Relaxed crystal structures

Ag2Al2Se3S (C2), relaxed in r2SCANh:
{"group": "C2", "cell": {"a": 12.198, "b": 5.983, "c": 5.887, "beta": 118.32}, "sites": [["Ag", "4c", 0.1166, 0, 0.8441], ["Al", "4c", 0.1231, 0.4886, 0.3774], ["Se", "2a", 0, 0.7053, 0], ["Se", "4c", 0.2536, 0.735, 0.7187], ["S", "2b", 0, 0.2959, 0.5]]}

TlAg16Al15Se24S8 (P1), relaxed in r2SCANh:
{"group": "P1", "cell": {"a": 10.814, "b": 11.982, "c": 11.802, "alpha": 90.01, "beta": 89.38, "gamma": 89.98}, "sites": [["Tl", "1a", 0.626, 0.4968, 0.3744], ["Ag", "1a", 0.1257, 0.0009, 0.3645], ["Ag", "1a", 0.1174, 0.0004, 0.8652], ["Ag", "1a", 0.1168, 0.5006, 0.3653], ["Ag", "1a", 0.1067, 0.5003, 0.8635], ["Ag", "1a", 0.88, 0.0001, 0.137], ["Ag", "1a", 0.8803, -0.0002, 0.6326], ["Ag", "1a", 0.8924, 0.505, 0.1314], ["Ag", "1a", 0.8934, 0.4942, 0.6414], ["Ag", "1a", 0.6123, 0.2476, 0.1125], ["Ag", "1a", 0.6182, 0.2493, 0.6182], ["Ag", "1a", 0.618, 0.7507, 0.1117], ["Ag", "1a", 0.6149, 0.7523, 0.6157], ["Ag", "1a", 0.3739, 0.2474, 0.3796], ["Ag", "1a", 0.3853, 0.2519, 0.8848], ["Ag", "1a", 0.3733, 0.7553, 0.3923], ["Ag", "1a", 0.3854, 0.748, 0.8848], ["Al", "1a", 0.1243, 0.2421, 0.1256], ["Al", "1a", 0.1214, 0.2423, 0.6292], ["Al", "1a", 0.1219, 0.7455, 0.1251], ["Al", "1a", 0.1247, 0.7461, 0.6286], ["Al", "1a", 0.8817, 0.2395, 0.37], ["Al", "1a", 0.8761, 0.2416, 0.8728], ["Al", "1a", 0.8824, 0.7488, 0.3754], ["Al", "1a", 0.876, 0.7463, 0.8731], ["Al", "1a", 0.6234, 0.4943, 0.8771], ["Al", "1a", 0.6229, 0.9939, 0.3771], ["Al", "1a", 0.623, 0.9938, 0.8773], ["Al", "1a", 0.3713, 0.497, 0.1175], ["Al", "1a", 0.3722, 0.4897, 0.6271], ["Al", "1a", 0.3778, 0.9938, 0.1209], ["Al", "1a", 0.3777, 0.9943, 0.6248], ["Se", "1a", 0, 0.3484, -0.001], ["Se", "1a", 0.0016, 0.3491, 0.4986], ["Se", "1a", -0.0022, 0.8544, 0.0003], ["Se", "1a", 0.0064, 0.857, 0.5005], ["Se", "1a", 0.4988, 0.101, 0.2499], ["Se", "1a", 0.5004, 0.1021, 0.7513], ["Se", "1a", 0.4828, 0.6159, 0.2416], ["Se", "1a", 0.5003, 0.6001, 0.7486], ["Se", "1a", 0.2506, 0.3695, 0.229], ["Se", "1a", 0.2464, 0.3665, 0.7377], ["Se", "1a", 0.2535, 0.8678, 0.2288], ["Se", "1a", 0.255, 0.8677, 0.7344], ["Se", "1a", 0.7619, 0.3585, 0.2528], ["Se", "1a", 0.748, 0.3671, 0.7688], ["Se", "1a", 0.7465, 0.866, 0.2692], ["Se", "1a", 0.7464, 0.8685, 0.7674], ["Se", "1a", 0.7523, 0.1188, 0.4807], ["Se", "1a", 0.752, 0.1164, 0.9828], ["Se", "1a", 0.7692, 0.6265, 0.4962], ["Se", "1a", 0.7543, 0.6178, 0.9816], ["Se", "1a", 0.2495, 0.1178, 0.0157], ["Se", "1a", 0.2471, 0.117, 0.5211], ["Se", "1a", 0.2407, 0.6185, 0.012], ["Se", "1a", 0.2451, 0.6158, 0.521], ["S", "1a", 0.0054, 0.1426, 0.2489], ["S", "1a", -0.0025, 0.1447, 0.7497], ["S", "1a", 0.0022, 0.6503, 0.2512], ["S", "1a", -0.0004, 0.6516, 0.7504], ["S", "1a", 0.4999, 0.3994, 0.0006], ["S", "1a", 0.4857, 0.3845, 0.5083], ["S", "1a", 0.5002, 0.8969, -0.0013], ["S", "1a", 0.4994, 0.8985, 0.5006]]}

Ag16Al16GeSe23S8 (P2), relaxed in r2SCANh:
{"group": "P2", "cell": {"a": 10.779, "b": 12.018, "c": 11.688, "beta": 87.97}, "sites": [["Ge", "1a", 0, 0.3364, 0], ["Ag", "2e", 0.1215, 0.0042, 0.3789], ["Ag", "2e", 0.1148, 0.0078, 0.8729], ["Ag", "2e", 0.1165, 0.5042, 0.3652], ["Ag", "2e", 0.0848, 0.5062, 0.8989], ["Ag", "2e", 0.6216, 0.2589, 0.123], ["Ag", "2e", 0.6059, 0.2517, 0.6191], ["Ag", "2e", 0.6186, 0.7559, 0.1241], ["Ag", "2e", 0.6153, 0.7528, 0.6187], ["Al", "2e", 0.1311, 0.2392, 0.1344], ["Al", "2e", 0.1199, 0.2456, 0.6294], ["Al", "2e", 0.126, 0.746, 0.1274], ["Al", "2e", 0.1229, 0.7435, 0.6279], ["Al", "2e", 0.6281, 0.4942, 0.3743], ["Al", "2e", 0.6219, 0.4936, 0.8756], ["Al", "2e", 0.6245, 0.9943, 0.3768], ["Al", "2e", 0.6201, 0.9916, 0.8771], ["Se", "1b", 0, 0.3515, 0.5], ["Se", "1a", 0, 0.8498, 0], ["Se", "1b", 0, 0.8479, 0.5], ["Se", "2e", 0.5045, 0.099, 0.2474], ["Se", "2e", 0.5024, 0.5996, 0.2504], ["Se", "2e", 0.2568, 0.3671, 0.2382], ["Se", "2e", 0.2322, 0.3772, 0.7431], ["Se", "2e", 0.2503, 0.8699, 0.2353], ["Se", "2e", 0.2459, 0.8707, 0.7324], ["Se", "2e", 0.7457, 0.1245, 0.4798], ["Se", "2e", 0.7439, 0.1167, 0.9818], ["Se", "2e", 0.7512, 0.618, 0.483], ["Se", "2e", 0.7449, 0.6209, 0.9814], ["S", "2e", 0.0037, 0.1402, 0.2552], ["S", "2e", 0.0003, 0.6461, 0.2477], ["S", "1c", 0.5, 0.3945, 0], ["S", "1d", 0.5, 0.3986, 0.5], ["S", "1c", 0.5, 0.8903, 0], ["S", "1d", 0.5, 0.8962, 0.5]]}

Ag15BiAl16Se24S8 (P1), relaxed in r2SCANh:
{"group": "P1", "cell": {"a": 10.668, "b": 12.098, "c": 11.826, "alpha": 89.19, "beta": 89.89, "gamma": 90.18}, "sites": [["Bi", "1a", 0.6012, 0.224, 0.5634], ["Ag", "1a", 0.1053, -0.0089, 0.346], ["Ag", "1a", 0.1142, -0.0003, 0.8553], ["Ag", "1a", 0.1264, 0.4922, 0.3572], ["Ag", "1a", 0.1166, 0.4969, 0.8564], ["Ag", "1a", 0.8896, -0.0044, 0.1413], ["Ag", "1a", 0.9016, -0.0037, 0.6548], ["Ag", "1a", 0.8837, 0.4945, 0.145], ["Ag", "1a", 0.8795, 0.4954, 0.644], ["Ag", "1a", 0.6192, 0.2526, 0.1077], ["Ag", "1a", 0.6134, 0.7541, 0.1018], ["Ag", "1a", 0.6159, 0.7502, 0.6091], ["Ag", "1a", 0.4031, 0.2004, 0.4094], ["Ag", "1a", 0.3875, 0.2529, 0.8897], ["Ag", "1a", 0.3836, 0.7452, 0.3881], ["Ag", "1a", 0.3775, 0.7428, 0.8881], ["Al", "1a", 0.1333, 0.2479, 0.1271], ["Al", "1a", 0.1217, 0.2477, 0.6273], ["Al", "1a", 0.1232, 0.7415, 0.1266], ["Al", "1a", 0.1202, 0.7471, 0.6275], ["Al", "1a", 0.8833, 0.2461, 0.3701], ["Al", "1a", 0.8765, 0.2512, 0.8805], ["Al", "1a", 0.8784, 0.742, 0.3722], ["Al", "1a", 0.8786, 0.7446, 0.8748], ["Al", "1a", 0.6216, 0.5049, 0.3754], ["Al", "1a", 0.6264, 0.5, 0.8841], ["Al", "1a", 0.6226, 0.9872, 0.3676], ["Al", "1a", 0.6287, 0.9942, 0.8774], ["Al", "1a", 0.3757, 0.493, 0.128], ["Al", "1a", 0.3755, 0.5053, 0.6253], ["Al", "1a", 0.3755, 0.9915, 0.1149], ["Al", "1a", 0.3723, 0.9952, 0.616], ["Se", "1a", 0.0042, 0.3576, 0.0048], ["Se", "1a", -0.0027, 0.3562, 0.5002], ["Se", "1a", 0.0029, 0.8536, -0.0009], ["Se", "1a", -0.0035, 0.8539, 0.499], ["Se", "1a", 0.5049, 0.0963, 0.2365], ["Se", "1a", 0.4978, 0.1005, 0.7486], ["Se", "1a", 0.5012, 0.6105, 0.2434], ["Se", "1a", 0.5027, 0.6075, 0.753], ["Se", "1a", 0.2698, 0.3566, 0.2409], ["Se", "1a", 0.2591, 0.3675, 0.7299], ["Se", "1a", 0.256, 0.8646, 0.2288], ["Se", "1a", 0.2545, 0.8668, 0.732], ["Se", "1a", 0.7375, 0.3652, 0.2746], ["Se", "1a", 0.7419, 0.3718, 0.7795], ["Se", "1a", 0.745, 0.8593, 0.2614], ["Se", "1a", 0.7458, 0.8667, 0.7674], ["Se", "1a", 0.7826, 0.0903, 0.4649], ["Se", "1a", 0.7571, 0.1158, 0.9851], ["Se", "1a", 0.7565, 0.6174, 0.4849], ["Se", "1a", 0.7586, 0.62, 0.989], ["Se", "1a", 0.2447, 0.1181, 0.0128], ["Se", "1a", 0.2185, 0.1056, 0.5206], ["Se", "1a", 0.2409, 0.6121, 0.0197], ["Se", "1a", 0.238, 0.6209, 0.5189], ["S", "1a", 0.0018, 0.1531, 0.2445], ["S", "1a", -0.002, 0.158, 0.7554], ["S", "1a", 0.0029, 0.6457, 0.2529], ["S", "1a", -0.0024, 0.6496, 0.7506], ["S", "1a", 0.4988, 0.4027, 0.0028], ["S", "1a", 0.479, 0.4219, 0.4862], ["S", "1a", 0.4947, 0.898, -0.0099], ["S", "1a", 0.498, 0.8986, 0.4967]]}

Ag15GaAl16Se24S8 (P1), no spin, relaxed in r2SCANh:
{"group": "P1", "cell": {"a": 10.672, "b": 12.052, "c": 11.832, "alpha": 90.83, "beta": 89.42, "gamma": 90.2}, "sites": [["Ga", "1a", 0.5696, 0.2465, 0.6135], ["Ag", "1a", 0.1158, 0.005, 0.3676], ["Ag", "1a", 0.1161, 0.0019, 0.8672], ["Ag", "1a", 0.1157, 0.5007, 0.3622], ["Ag", "1a", 0.1166, 0.4985, 0.861], ["Ag", "1a", 0.8861, 0.0002, 0.1352], ["Ag", "1a", 0.8774, 0.0025, 0.6373], ["Ag", "1a", 0.8868, 0.4972, 0.1362], ["Ag", "1a", 0.8761, 0.4941, 0.6345], ["Ag", "1a", 0.6153, 0.2514, 0.1143], ["Ag", "1a", 0.6295, 0.7492, 0.1124], ["Ag", "1a", 0.6182, 0.7513, 0.6144], ["Ag", "1a", 0.3825, 0.2507, 0.385], ["Ag", "1a", 0.3828, 0.2488, 0.8825], ["Ag", "1a", 0.3821, 0.7498, 0.3829], ["Ag", "1a", 0.3817, 0.7494, 0.8851], ["Al", "1a", 0.1237, 0.2444, 0.1269], ["Al", "1a", 0.1249, 0.2442, 0.6276], ["Al", "1a", 0.1231, 0.7442, 0.1274], ["Al", "1a", 0.1176, 0.7449, 0.6275], ["Al", "1a", 0.8764, 0.2461, 0.3733], ["Al", "1a", 0.8759, 0.2417, 0.8728], ["Al", "1a", 0.879, 0.7469, 0.3734], ["Al", "1a", 0.8789, 0.7403, 0.8725], ["Al", "1a", 0.6238, 0.505, 0.3683], ["Al", "1a", 0.623, 0.4917, 0.8748], ["Al", "1a", 0.6242, 0.9946, 0.3791], ["Al", "1a", 0.6251, 0.9838, 0.8879], ["Al", "1a", 0.3766, 0.4956, 0.12], ["Al", "1a", 0.3744, 0.5022, 0.6183], ["Al", "1a", 0.3769, 0.9928, 0.1262], ["Al", "1a", 0.376, 0.9879, 0.6267], ["Se", "1a", 0.0024, 0.3505, -0.0018], ["Se", "1a", 0.0037, 0.352, 0.5003], ["Se", "1a", 0.0015, 0.8503, -0.0001], ["Se", "1a", -0.0008, 0.8562, 0.5022], ["Se", "1a", 0.5022, 0.1021, 0.2521], ["Se", "1a", 0.4958, 0.0843, 0.7663], ["Se", "1a", 0.5019, 0.6097, 0.241], ["Se", "1a", 0.5024, 0.6028, 0.7494], ["Se", "1a", 0.2548, 0.3694, 0.2309], ["Se", "1a", 0.259, 0.3696, 0.7288], ["Se", "1a", 0.2504, 0.8697, 0.2349], ["Se", "1a", 0.2494, 0.8652, 0.735], ["Se", "1a", 0.747, 0.3692, 0.2677], ["Se", "1a", 0.7419, 0.3596, 0.7653], ["Se", "1a", 0.7505, 0.8698, 0.2691], ["Se", "1a", 0.7498, 0.8648, 0.7709], ["Se", "1a", 0.7524, 0.1216, 0.4845], ["Se", "1a", 0.7542, 0.1165, 0.9851], ["Se", "1a", 0.7562, 0.6202, 0.4811], ["Se", "1a", 0.7582, 0.6123, 0.9802], ["Se", "1a", 0.2499, 0.1169, 0.0197], ["Se", "1a", 0.2529, 0.1169, 0.5215], ["Se", "1a", 0.245, 0.6168, 0.0163], ["Se", "1a", 0.2424, 0.6225, 0.5158], ["S", "1a", 0.0009, 0.1497, 0.2506], ["S", "1a", 0.0022, 0.1475, 0.75], ["S", "1a", 0.0003, 0.6489, 0.2497], ["S", "1a", -0.0023, 0.6434, 0.7469], ["S", "1a", 0.4999, 0.3971, -0.002], ["S", "1a", 0.4874, 0.4185, 0.4807], ["S", "1a", 0.5007, 0.8901, 0.0086], ["S", "1a", 0.5012, 0.8966, 0.5005]]}

Ag15Al16Se24S8Br (P1), relaxed in r2SCANh:
{"group": "P1", "cell": {"a": 10.764, "b": 11.993, "c": 11.811, "alpha": 89.99, "beta": 90.03, "gamma": 90.16}, "sites": [["Br", "1a", 0.7166, 0.2104, 0.5847], ["Ag", "1a", 0.1194, 0.0007, 0.3632], ["Ag", "1a", 0.1154, -0.0004, 0.8606], ["Ag", "1a", 0.1206, 0.4998, 0.3596], ["Ag", "1a", 0.1144, 0.5008, 0.8617], ["Ag", "1a", 0.8852, -0.0006, 0.1327], ["Ag", "1a", 0.9119, -0.0184, 0.6647], ["Ag", "1a", 0.8826, 0.4947, 0.1412], ["Ag", "1a", 0.882, 0.4925, 0.6387], ["Ag", "1a", 0.6155, 0.2474, 0.1092], ["Ag", "1a", 0.6158, 0.7443, 0.1119], ["Ag", "1a", 0.6179, 0.7454, 0.6121], ["Ag", "1a", 0.3845, 0.2547, 0.3948], ["Ag", "1a", 0.3856, 0.2541, 0.8836], ["Ag", "1a", 0.383, 0.7502, 0.3883], ["Ag", "1a", 0.3809, 0.7522, 0.8899], ["Al", "1a", 0.129, 0.246, 0.1209], ["Al", "1a", 0.1258, 0.246, 0.6265], ["Al", "1a", 0.1224, 0.744, 0.1275], ["Al", "1a", 0.1225, 0.7418, 0.6277], ["Al", "1a", 0.8879, 0.2485, 0.3609], ["Al", "1a", 0.8734, 0.2478, 0.873], ["Al", "1a", 0.8772, 0.7426, 0.3736], ["Al", "1a", 0.8758, 0.7432, 0.8733], ["Al", "1a", 0.6195, 0.4943, 0.3811], ["Al", "1a", 0.6204, 0.4984, 0.8799], ["Al", "1a", 0.6121, 0.9844, 0.3677], ["Al", "1a", 0.6175, 0.9934, 0.8792], ["Al", "1a", 0.3769, 0.4963, 0.1239], ["Al", "1a", 0.3783, 0.4968, 0.6219], ["Al", "1a", 0.3747, 0.9946, 0.1221], ["Al", "1a", 0.3769, 0.9953, 0.6275], ["Se", "1a", 0.0001, 0.355, -0.0004], ["Se", "1a", 0.0038, 0.3533, 0.4961], ["Se", "1a", 0.0011, 0.8526, -0.0012], ["Se", "1a", 0.0026, 0.8519, 0.4995], ["Se", "1a", 0.4952, 0.1051, 0.2514], ["Se", "1a", 0.495, 0.1006, 0.7565], ["Se", "1a", 0.5, 0.6045, 0.2516], ["Se", "1a", 0.4971, 0.607, 0.7529], ["Se", "1a", 0.2575, 0.3667, 0.2316], ["Se", "1a", 0.2533, 0.3714, 0.7319], ["Se", "1a", 0.2533, 0.8679, 0.2327], ["Se", "1a", 0.2522, 0.8661, 0.7325], ["Se", "1a", 0.7407, 0.3648, 0.2694], ["Se", "1a", 0.7394, 0.3708, 0.7719], ["Se", "1a", 0.7478, 0.8654, 0.264], ["Se", "1a", 0.7418, 0.8656, 0.7703], ["Se", "1a", 0.7907, 0.0832, 0.4499], ["Se", "1a", 0.7538, 0.117, 0.9814], ["Se", "1a", 0.7564, 0.616, 0.4831], ["Se", "1a", 0.7568, 0.6167, 0.9853], ["Se", "1a", 0.2487, 0.1179, 0.0129], ["Se", "1a", 0.2466, 0.1172, 0.519], ["Se", "1a", 0.2443, 0.6177, 0.0184], ["Se", "1a", 0.2449, 0.6184, 0.5172], ["S", "1a", 0.0076, 0.1488, 0.2422], ["S", "1a", 0.0016, 0.1542, 0.7515], ["S", "1a", -0.0007, 0.6483, 0.25], ["S", "1a", -0.0036, 0.6479, 0.7488], ["S", "1a", 0.4992, 0.401, 0.002], ["S", "1a", 0.5005, 0.4021, 0.5041], ["S", "1a", 0.5009, 0.8965, 0.0059], ["S", "1a", 0.5008, 0.8988, 0.5031]]}

Ag15Al16RhSe24S8 (P1), relaxed in r2SCANh:
{"group": "P1", "cell": {"a": 10.684, "b": 11.993, "c": 11.741, "alpha": 90.32, "beta": 89.58, "gamma": 89.96}, "sites": [["Rh", "1a", 0.5812, 0.2525, 0.6182], ["Ag", "1a", 0.1149, 0.0008, 0.3613], ["Ag", "1a", 0.1142, 0.0003, 0.8626], ["Ag", "1a", 0.1136, 0.4987, 0.3586], ["Ag", "1a", 0.1155, 0.4974, 0.8603], ["Ag", "1a", 0.8857, -0.0003, 0.1381], ["Ag", "1a", 0.8755, 0.0052, 0.63], ["Ag", "1a", 0.8864, 0.5003, 0.1376], ["Ag", "1a", 0.88, 0.4955, 0.6429], ["Ag", "1a", 0.6138, 0.2495, 0.1118], ["Ag", "1a", 0.6212, 0.7498, 0.1129], ["Ag", "1a", 0.6162, 0.7497, 0.6121], ["Ag", "1a", 0.3901, 0.2517, 0.3955], ["Ag", "1a", 0.3868, 0.246, 0.8857], ["Ag", "1a", 0.3836, 0.7492, 0.3875], ["Ag", "1a", 0.3831, 0.7491, 0.8907], ["Al", "1a", 0.1209, 0.245, 0.1278], ["Al", "1a", 0.1234, 0.2448, 0.6267], ["Al", "1a", 0.1234, 0.745, 0.1267], ["Al", "1a", 0.1233, 0.7449, 0.6268], ["Al", "1a", 0.8723, 0.2468, 0.3768], ["Al", "1a", 0.8733, 0.2437, 0.8696], ["Al", "1a", 0.8769, 0.7476, 0.3744], ["Al", "1a", 0.877, 0.7429, 0.872], ["Al", "1a", 0.6269, 0.4981, 0.3745], ["Al", "1a", 0.6222, 0.4918, 0.8733], ["Al", "1a", 0.6219, 0.9995, 0.381], ["Al", "1a", 0.6265, 0.9919, 0.8792], ["Al", "1a", 0.3762, 0.4938, 0.1231], ["Al", "1a", 0.3771, 0.4965, 0.6218], ["Al", "1a", 0.3763, 0.9954, 0.1235], ["Al", "1a", 0.3763, 0.9934, 0.6239], ["Se", "1a", -0.0018, 0.3522, -0.0023], ["Se", "1a", 0.0005, 0.3549, 0.5009], ["Se", "1a", -0.0004, 0.8524, -0.0004], ["Se", "1a", 0.0004, 0.856, 0.5015], ["Se", "1a", 0.4988, 0.1048, 0.251], ["Se", "1a", 0.5046, 0.0995, 0.7505], ["Se", "1a", 0.5008, 0.6045, 0.2485], ["Se", "1a", 0.4994, 0.6047, 0.7502], ["Se", "1a", 0.2563, 0.3653, 0.2338], ["Se", "1a", 0.2577, 0.3666, 0.7313], ["Se", "1a", 0.2546, 0.8678, 0.2326], ["Se", "1a", 0.2546, 0.8667, 0.7342], ["Se", "1a", 0.7463, 0.3683, 0.2654], ["Se", "1a", 0.7347, 0.3581, 0.759], ["Se", "1a", 0.7459, 0.872, 0.2709], ["Se", "1a", 0.7484, 0.8669, 0.7664], ["Se", "1a", 0.7383, 0.1319, 0.4921], ["Se", "1a", 0.7555, 0.1171, 0.9836], ["Se", "1a", 0.7577, 0.6183, 0.4832], ["Se", "1a", 0.755, 0.6139, 0.9797], ["Se", "1a", 0.2446, 0.1175, 0.0176], ["Se", "1a", 0.2468, 0.1169, 0.5175], ["Se", "1a", 0.2441, 0.6155, 0.0175], ["Se", "1a", 0.2443, 0.6169, 0.5156], ["S", "1a", -0.0028, 0.1506, 0.2528], ["S", "1a", -0.0005, 0.1479, 0.7481], ["S", "1a", -0.0007, 0.651, 0.2501], ["S", "1a", 0.0004, 0.647, 0.7485], ["S", "1a", 0.4992, 0.3982, -0.0014], ["S", "1a", 0.5069, 0.4027, 0.5005], ["S", "1a", 0.5013, 0.898, 0.0016], ["S", "1a", 0.4995, 0.8984, 0.4999]]}

Ag16Al15SbSe24S8 (P1), relaxed in r2SCANh:
{"group": "P1", "cell": {"a": 10.871, "b": 11.993, "c": 11.74, "alpha": 89.79, "beta": 90.14, "gamma": 89.41}, "sites": [["Sb", "1a", 0.6379, 0.4703, 0.4035], ["Ag", "1a", 0.1352, -0.0025, 0.36], ["Ag", "1a", 0.1161, -0.0012, 0.8635], ["Ag", "1a", 0.1151, 0.4984, 0.3682], ["Ag", "1a", 0.1048, 0.5095, 0.8829], ["Ag", "1a", 0.8852, 0.0019, 0.1343], ["Ag", "1a", 0.8741, 0.0018, 0.6301], ["Ag", "1a", 0.8985, 0.5143, 0.1275], ["Ag", "1a", 0.8842, 0.5027, 0.635], ["Ag", "1a", 0.6152, 0.2462, 0.1131], ["Ag", "1a", 0.6047, 0.2555, 0.6179], ["Ag", "1a", 0.6207, 0.7445, 0.1244], ["Ag", "1a", 0.6082, 0.7514, 0.6182], ["Ag", "1a", 0.3559, 0.2291, 0.3733], ["Ag", "1a", 0.382, 0.2508, 0.884], ["Ag", "1a", 0.3897, 0.7414, 0.3962], ["Ag", "1a", 0.3938, 0.7451, 0.8847], ["Al", "1a", 0.1243, 0.2407, 0.1245], ["Al", "1a", 0.1158, 0.2443, 0.6337], ["Al", "1a", 0.1287, 0.7466, 0.1285], ["Al", "1a", 0.1234, 0.7482, 0.6309], ["Al", "1a", 0.8832, 0.2397, 0.3653], ["Al", "1a", 0.8731, 0.2422, 0.8709], ["Al", "1a", 0.8885, 0.7584, 0.3738], ["Al", "1a", 0.8765, 0.7465, 0.8728], ["Al", "1a", 0.6222, 0.4936, 0.8758], ["Al", "1a", 0.623, 0.9976, 0.3789], ["Al", "1a", 0.6234, 0.9923, 0.8788], ["Al", "1a", 0.38, 0.4907, 0.1247], ["Al", "1a", 0.3565, 0.4841, 0.6321], ["Al", "1a", 0.3803, 0.9913, 0.1201], ["Al", "1a", 0.376, 0.9934, 0.6271], ["Se", "1a", -0.0043, 0.3473, -0.0001], ["Se", "1a", -0.0035, 0.3505, 0.4986], ["Se", "1a", 0.0011, 0.8529, 0.0008], ["Se", "1a", 0.0098, 0.8647, 0.5015], ["Se", "1a", 0.4993, 0.1025, 0.247], ["Se", "1a", 0.4992, 0.1017, 0.7526], ["Se", "1a", 0.5056, 0.5941, 0.258], ["Se", "1a", 0.4964, 0.5954, 0.744], ["Se", "1a", 0.2475, 0.3696, 0.2286], ["Se", "1a", 0.231, 0.3699, 0.749], ["Se", "1a", 0.2658, 0.8628, 0.2329], ["Se", "1a", 0.2572, 0.8659, 0.7377], ["Se", "1a", 0.7689, 0.3628, 0.2432], ["Se", "1a", 0.7462, 0.3694, 0.7642], ["Se", "1a", 0.7487, 0.8742, 0.2678], ["Se", "1a", 0.7457, 0.8693, 0.7661], ["Se", "1a", 0.7478, 0.1278, 0.4796], ["Se", "1a", 0.7522, 0.1169, 0.9814], ["Se", "1a", 0.7697, 0.6419, 0.4906], ["Se", "1a", 0.7508, 0.6201, 0.9795], ["Se", "1a", 0.2488, 0.1156, 0.0152], ["Se", "1a", 0.2378, 0.1144, 0.5287], ["Se", "1a", 0.2541, 0.6206, 0.0206], ["Se", "1a", 0.2408, 0.618, 0.522], ["S", "1a", 0.0098, 0.1411, 0.2496], ["S", "1a", -0.0071, 0.1439, 0.75], ["S", "1a", 0.0065, 0.6549, 0.2527], ["S", "1a", 0.0001, 0.6516, 0.7519], ["S", "1a", 0.5011, 0.3975, -0.0007], ["S", "1a", 0.4483, 0.3711, 0.5105], ["S", "1a", 0.5054, 0.8938, 0.0017], ["S", "1a", 0.4979, 0.902, 0.4996]]}

Ag16Al15ReSe24S8 (P1), relaxed in r2SCANh:
{"group": "P1", "cell": {"a": 10.787, "b": 11.934, "c": 11.765, "alpha": 90.01, "beta": 89.35, "gamma": 89.99}, "sites": [["Re", "1a", 0.6208, 0.4922, 0.3783], ["Ag", "1a", 0.1203, 0, 0.3662], ["Ag", "1a", 0.117, 0.0004, 0.865], ["Ag", "1a", 0.1166, 0.5007, 0.3651], ["Ag", "1a", 0.1131, 0.4997, 0.866], ["Ag", "1a", 0.8819, 0, 0.1352], ["Ag", "1a", 0.8816, 0.0012, 0.6352], ["Ag", "1a", 0.8805, 0.4994, 0.1382], ["Ag", "1a", 0.8835, 0.5018, 0.6341], ["Ag", "1a", 0.6177, 0.2494, 0.1139], ["Ag", "1a", 0.616, 0.2513, 0.615], ["Ag", "1a", 0.6159, 0.7508, 0.1136], ["Ag", "1a", 0.6197, 0.7503, 0.6134], ["Ag", "1a", 0.3834, 0.2528, 0.3844], ["Ag", "1a", 0.3847, 0.2499, 0.8855], ["Ag", "1a", 0.3838, 0.7484, 0.3835], ["Ag", "1a", 0.3843, 0.7505, 0.8836], ["Al", "1a", 0.1228, 0.2433, 0.1271], ["Al", "1a", 0.1232, 0.2438, 0.6278], ["Al", "1a", 0.1233, 0.7439, 0.1261], ["Al", "1a", 0.1229, 0.7446, 0.6271], ["Al", "1a", 0.8796, 0.2428, 0.3727], ["Al", "1a", 0.8765, 0.2441, 0.8724], ["Al", "1a", 0.8789, 0.7446, 0.3725], ["Al", "1a", 0.8767, 0.7438, 0.8732], ["Al", "1a", 0.6231, 0.494, 0.877], ["Al", "1a", 0.6233, 0.9937, 0.3771], ["Al", "1a", 0.623, 0.9938, 0.8767], ["Al", "1a", 0.3752, 0.4944, 0.1213], ["Al", "1a", 0.3738, 0.4938, 0.6252], ["Al", "1a", 0.3771, 0.9942, 0.1229], ["Al", "1a", 0.3775, 0.9936, 0.6222], ["Se", "1a", -0.0023, 0.3516, 0.0016], ["Se", "1a", 0.0007, 0.3517, 0.5004], ["Se", "1a", -0.0002, 0.8524, -0.0002], ["Se", "1a", 0.0001, 0.8533, 0.5005], ["Se", "1a", 0.4998, 0.1022, 0.2503], ["Se", "1a", 0.5004, 0.1018, 0.7494], ["Se", "1a", 0.5008, 0.6026, 0.2486], ["Se", "1a", 0.501, 0.602, 0.749], ["Se", "1a", 0.2519, 0.3678, 0.2317], ["Se", "1a", 0.2512, 0.367, 0.7352], ["Se", "1a", 0.2535, 0.8668, 0.2319], ["Se", "1a", 0.2529, 0.8681, 0.7323], ["Se", "1a", 0.7457, 0.3654, 0.2676], ["Se", "1a", 0.7478, 0.3681, 0.7668], ["Se", "1a", 0.7468, 0.8667, 0.2673], ["Se", "1a", 0.7472, 0.8672, 0.7675], ["Se", "1a", 0.7523, 0.1182, 0.4823], ["Se", "1a", 0.753, 0.1171, 0.9818], ["Se", "1a", 0.7537, 0.6171, 0.4819], ["Se", "1a", 0.7531, 0.6171, 0.9829], ["Se", "1a", 0.2475, 0.1175, 0.0172], ["Se", "1a", 0.2488, 0.1187, 0.5175], ["Se", "1a", 0.2467, 0.6181, 0.0152], ["Se", "1a", 0.2467, 0.6179, 0.5178], ["S", "1a", 0.0014, 0.145, 0.2499], ["S", "1a", -0.0001, 0.1468, 0.7502], ["S", "1a", 0.0007, 0.6472, 0.2491], ["S", "1a", -0.0002, 0.6476, 0.7499], ["S", "1a", 0.5004, 0.3972, 0.0003], ["S", "1a", 0.4978, 0.3959, 0.5018], ["S", "1a", 0.4996, 0.8975, -0.0006], ["S", "1a", 0.4999, 0.8963, 0.4993]]}
